Relaxed surfaces of GaNd5Se4 (I4/m)

Miller indices refer to the conventional cell with roughly a = 9.5 Å, c = 6.0 Å. A slab's termination, or an adsorbate's site, needn't be the most stable one. Unless it was free, the lattice is the bulk crystal's, which may come from another functional.

A (130) slab with N added as an adsorbate (3 Ga, 1 N, 15 Nd and 12 Se atoms), relaxed in RPBE with the first 20 atoms held:
31
Lattice="6.0504 0 0 3.0252 15.2231 0 0 0 21.7188" pbc="T T F"
Se 3.025 0 6.435
Se 6.05 3.069 6.388
Se 3.025 6.087 6.438
Se 6.05 9.093 6.486
Ga 3.025 12.177 6.523
Nd 3.025 3.024 6.732
Nd 6.05 12.171 6.683
Nd 3.025 15.218 6.746
Nd 6.051 6.071 6.785
Nd 3.025 9.163 6.755
Nd 3.025 0.07 9.605
Ga 3.025 3.045 9.609
Nd 6.05 3.045 9.609
Nd 3.025 6.019 9.614
Se 6.051 6.108 9.62
Se 3.026 9.106 9.63
Nd 6.051 9.139 9.632
Nd 3.025 12.173 9.587
Se 6.05 12.206 9.589
Se 3.025 15.204 9.599
Nd 0.058 0.073 12.424
Nd 5.941 5.969 12.449
Nd 3.023 3.05 12.492
Nd 2.691 9.14 12.649
Nd 6.198 12.019 12.641
Se 3.182 12.36 12.605
Se 2.925 6.056 12.748
Se 3.087 0.007 12.771
Se 6.061 3.004 12.876
Ga 5.758 8.952 12.883
N 6.981 10.204 13.666

A (130) slab with N added as an adsorbate (3 Ga, 1 N, 15 Nd and 12 Se atoms), relaxed in RPBE with the first 20 atoms held:
31
Lattice="6.0504 0 0 3.0252 15.2231 0 0 0 21.7188" pbc="T T F"
Se 3.025 0 6.435
Se 6.05 3.069 6.388
Se 3.025 6.087 6.438
Se 6.05 9.093 6.486
Ga 3.025 12.177 6.523
Nd 3.025 3.024 6.732
Nd 6.05 12.171 6.683
Nd 3.025 15.218 6.746
Nd 6.051 6.071 6.785
Nd 3.025 9.163 6.755
Nd 3.025 0.07 9.605
Ga 3.025 3.045 9.609
Nd 6.05 3.045 9.609
Nd 3.025 6.019 9.614
Se 6.051 6.108 9.62
Se 3.026 9.106 9.63
Nd 6.051 9.139 9.632
Nd 3.025 12.173 9.587
Se 6.05 12.206 9.589
Se 3.025 15.204 9.599
N 6.821 10.019 11.71
Nd 3.037 15.202 12.429
Nd 3 2.989 12.482
Nd 5.942 5.894 12.477
Nd 6.064 11.96 12.504
Nd 2.67 8.982 12.568
Se 6.04 2.925 12.838
Se 2.928 5.971 12.798
Se 3.055 12.229 12.804
Se 6.063 15.162 12.757
Ga 5.706 8.842 12.9

A (130) slab (3 Ga, 15 Nd and 12 Se atoms), relaxed in RPBE with the first 20 atoms held:
30
Lattice="6.0504 0 0 3.0252 15.2231 0 0 0 21.7188" pbc="T T F"
Se 3.025 0 6.435
Se 6.05 3.069 6.388
Se 3.025 6.087 6.438
Se 6.05 9.093 6.486
Ga 3.025 12.177 6.523
Nd 3.025 3.024 6.732
Nd 6.05 12.171 6.683
Nd 3.025 15.218 6.746
Nd 6.051 6.071 6.785
Nd 3.025 9.163 6.755
Nd 3.025 0.07 9.605
Ga 3.025 3.045 9.609
Nd 6.05 3.045 9.609
Nd 3.025 6.019 9.614
Se 6.051 6.108 9.62
Se 3.026 9.106 9.63
Nd 6.051 9.139 9.632
Nd 3.025 12.173 9.587
Se 6.05 12.206 9.589
Se 3.025 15.204 9.599
Nd 6.044 0.015 12.428
Nd 3.022 3.067 12.485
Nd 6.05 6.093 12.467
Nd 3.024 9.138 12.535
Nd 6.049 12.155 12.466
Ga 6.048 9.135 12.692
Se 3.023 12.216 12.736
Se 3.019 0.004 12.797
Se 6.049 3.017 12.839
Se 3.026 6.091 12.795
